Relaxed surfaces of TiGeSi (Cmcm)

Miller indices refer to the conventional cell with roughly a = 3.6 Å, b = 14.1 Å, c = 3.6 Å. A slab's termination, or an adsorbate's site, needn't be the most stable one. Unless it was free, the lattice is the bulk crystal's, which may come from another functional.

A (010) slab with Cl added as an adsorbate (ClGe16Si16Ti16), relaxed in RPBE with the first 24 atoms held:
49
Lattice="0 7.318 0 -7.2478 -3.659 0 0 0 27.0781" pbc="T T F"
Ge -3.624 0.915 6.144
Ge 0 0.915 6.144
Ge -3.624 4.574 6.144
Ge 0 4.574 6.144
Ti -5.436 -0.915 6.756
Ti -1.812 -0.915 6.756
Ti -5.436 2.744 6.756
Ti -1.812 2.744 6.756
Si -5.436 -2.744 8.737
Si -3.624 -0.915 8.735
Si -5.436 0.915 8.737
Si -1.812 0.915 8.737
Si -3.624 2.744 8.735
Si 0 2.744 8.735
Si -1.812 4.574 8.737
Si 0 6.403 8.735
Ti -3.624 0.915 10.76
Ti 0 0.915 10.76
Ti -3.624 4.574 10.76
Ti 0 4.574 10.76
Ge -5.436 -0.915 11.365
Ge -1.812 -0.915 11.365
Ge -5.436 2.744 11.365
Ge -1.812 2.744 11.365
Ge -5.431 0.917 13.219
Ge -1.808 0.912 13.22
Ge -5.431 4.571 13.219
Ge -1.808 4.576 13.22
Ti -7.243 -0.915 13.804
Ti -3.626 -0.915 13.812
Ti -7.243 2.744 13.819
Ti -3.612 2.744 13.813
Si -5.433 -0.915 15.847
Si -1.813 -0.915 15.839
Si -3.619 0.914 15.845
Si -5.425 2.744 15.844
Si -1.804 2.744 15.846
Si -3.619 4.574 15.845
Si -7.242 -2.745 15.856
Si -7.242 0.915 15.856
Ti -5.431 0.921 17.823
Ti -1.806 0.908 17.821
Ti -5.431 4.568 17.823
Ti -1.806 4.58 17.821
Ge -3.632 -0.915 18.391
Ge -7.244 2.744 18.417
Ge -3.605 2.744 18.393
Ge -7.246 -0.915 18.774
Cl -7.22 -0.915 21.043

A (010) slab with Cl added as an adsorbate (ClGe16Si16Ti16), relaxed in RPBE with the first 24 atoms held:
49
Lattice="0 7.318 0 -7.2478 -3.659 0 0 0 27.0781" pbc="T T F"
Ge -3.624 0.915 6.144
Ge 0 0.915 6.144
Ge -3.624 4.574 6.144
Ge 0 4.574 6.144
Ti -5.436 -0.915 6.756
Ti -1.812 -0.915 6.756
Ti -5.436 2.744 6.756
Ti -1.812 2.744 6.756
Si -5.436 -2.744 8.737
Si -3.624 -0.915 8.735
Si -5.436 0.915 8.737
Si -1.812 0.915 8.737
Si -3.624 2.744 8.735
Si 0 2.744 8.735
Si -1.812 4.574 8.737
Si 0 6.403 8.735
Ti -3.624 0.915 10.76
Ti 0 0.915 10.76
Ti -3.624 4.574 10.76
Ti 0 4.574 10.76
Ge -5.436 -0.915 11.365
Ge -1.812 -0.915 11.365
Ge -5.436 2.744 11.365
Ge -1.812 2.744 11.365
Ge -5.437 -2.744 13.207
Ge -5.437 0.915 13.221
Ge -1.813 0.915 13.216
Ge -1.813 4.574 13.216
Ti -7.245 -0.918 13.818
Ti -3.628 -0.918 13.818
Ti -7.245 2.747 13.818
Ti -3.628 2.747 13.818
Si -1.813 -0.915 15.836
Si -3.617 0.915 15.849
Si -1.813 2.744 15.836
Si -0.009 4.574 15.849
Si -7.238 -2.744 15.852
Si -5.437 -0.915 15.855
Si -5.437 2.745 15.855
Si -3.635 4.574 15.852
Ti -5.437 0.915 17.817
Ti -1.801 0.915 17.807
Ti -1.825 4.574 17.807
Ti -5.437 -2.744 17.964
Ge -3.604 -0.901 18.39
Ge -3.604 2.731 18.39
Ge -0.022 2.758 18.39
Ge -0.022 6.39 18.39
Cl -5.437 -2.745 20.449
